Relaxed point defects in Zr3Ni (Pnma)

Each is one defect in a periodic cell, named by the atoms that it adds and removes. Nearby atoms may have rearranged, and its site needn't be the most stable one. Unless it was free, the lattice is the bulk crystal's, which may come from another functional.

One Zr vacancy (Ni16Zr47), relaxed in r2SCAN:
63
Lattice="0 0 11.5724 6.0456 -9.2161 -5.7862 24.1825 -18.4323 0" pbc="T T T"
Zr 15.342 -16.094 -3.962
Zr 27.452 -25.37 -3.769
Ni 7.707 -9.024 -2.371
Ni 17.363 -16.14 -2.291
Ni 5.949 -7.281 -2.192
Zr 25.373 -23.579 -2.086
Zr 19.322 -17.874 -2.075
Zr 13.313 -14.346 -2.114
Zr 23.944 -20.746 -1.101
Zr 11.828 -11.468 -0.934
Zr 10.206 -8.624 -0.873
Zr 4.229 -5.205 -0.887
Zr 22.451 -17.938 -0.759
Zr 16.293 -14.32 -0.822
Ni 8.143 -7.023 -0.839
Ni 20.563 -16.164 -0.544
Ni 9.536 -11.41 0.509
Zr 7.601 -9.549 0.452
Ni 21.979 -20.68 0.617
Zr 25.955 -22.481 0.837
Zr 20.021 -18.992 0.835
Zr 13.883 -13.298 0.811
Zr 18.337 -16.157 0.937
Zr 6.269 -6.803 0.985
Zr 27.422 -25.311 1.903
Zr 10.787 -9.732 2.037
Zr 4.84 -4.039 2.017
Zr 16.899 -13.287 2.098
Zr 23.177 -18.953 2.17
Ni 12.75 -11.47 2.262
Ni 17.418 -16.128 3.448
Ni 5.328 -6.897 3.533
Zr 7.297 -8.655 3.62
Zr 25.369 -23.686 3.723
Zr 19.329 -17.888 3.71
Zr 13.245 -14.243 3.704
Zr 2.728 -2.285 3.74
Zr 14.869 -11.496 3.835
Zr 23.952 -20.804 4.796
Zr 11.849 -11.505 4.803
Zr 4.203 -5.068 4.936
Zr 22.459 -17.858 4.971
Zr 16.297 -14.37 4.978
Zr 10.225 -8.698 4.973
Ni 20.479 -16.135 5.166
Ni 8.351 -6.911 5.244
Ni 21.832 -20.735 6.384
Ni 9.693 -11.513 6.381
Zr 25.953 -22.539 6.565
Zr 19.946 -18.923 6.597
Zr 13.962 -13.223 6.588
Zr 18.349 -16.119 6.738
Zr 7.823 -9.783 6.661
Zr 6.182 -6.843 6.736
Zr 10.852 -9.763 7.839
Zr 9.127 -6.981 7.832
Zr 4.778 -3.97 7.811
Ni 24.943 -20.661 7.943
Zr 22.949 -18.934 7.857
Zr 16.975 -13.26 7.884
Ni 12.777 -11.496 8.091
Zr 14.953 -11.472 9.615
Zr 2.774 -2.292 9.621

One Ni vacancy (Ni15Zr48), relaxed in r2SCAN:
63
Lattice="0 0 11.5724 6.0456 -9.2161 -5.7862 24.1825 -18.4323 0" pbc="T T T"
Zr 15.332 -16.128 -3.9
Zr 27.405 -25.344 -3.848
Ni 17.427 -16.128 -2.292
Ni 5.376 -6.912 -2.247
Zr 25.357 -23.583 -2.07
Zr 19.35 -17.903 -2.092
Zr 13.321 -14.351 -2.104
Zr 7.306 -8.622 -2.031
Zr 23.967 -20.738 -0.953
Zr 11.875 -11.519 -0.953
Zr 22.383 -17.906 -0.799
Zr 16.341 -14.326 -0.799
Zr 10.222 -8.648 -0.776
Zr 4.247 -5.144 -0.794
Ni 20.487 -16.128 -0.617
Ni 21.876 -20.709 0.625
Ni 9.785 -11.547 0.625
Zr 25.996 -22.507 0.814
Zr 19.947 -18.96 0.807
Zr 13.906 -13.299 0.827
Zr 7.853 -9.826 0.832
Zr 18.366 -16.128 0.934
Zr 6.296 -6.912 0.923
Zr 15.361 -16.128 1.835
Zr 27.435 -25.344 1.933
Zr 22.989 -18.925 2.112
Zr 16.895 -13.331 2.108
Zr 10.867 -9.725 2.085
Zr 4.832 -4.103 2.091
Ni 24.859 -20.728 2.289
Ni 12.768 -11.528 2.289
Ni 17.399 -16.128 3.492
Ni 5.38 -6.912 3.486
Zr 25.396 -23.569 3.694
Zr 19.311 -17.89 3.716
Zr 7.276 -8.69 3.682
Zr 13.351 -14.419 3.756
Zr 14.893 -11.539 3.857
Zr 2.801 -2.285 3.857
Zr 23.963 -20.723 4.81
Zr 11.872 -11.533 4.81
Zr 22.384 -17.897 4.993
Zr 16.267 -14.392 5.011
Zr 10.295 -8.714 4.987
Zr 4.246 -5.134 4.987
Ni 8.393 -6.912 5.138
Ni 20.475 -16.128 5.175
Ni 21.858 -20.738 6.408
Ni 9.767 -11.519 6.408
Zr 25.993 -22.513 6.593
Zr 19.951 -18.966 6.6
Zr 13.899 -13.214 6.618
Zr 7.86 -9.741 6.614
Zr 18.332 -16.128 6.728
Zr 6.265 -6.912 6.749
Zr 22.969 -18.937 7.877
Zr 16.913 -13.316 7.871
Zr 10.85 -9.71 7.894
Zr 4.852 -4.116 7.899
Ni 24.824 -20.764 8.093
Ni 12.733 -11.493 8.093
Zr 14.903 -11.497 9.629
Zr 2.812 -2.327 9.629
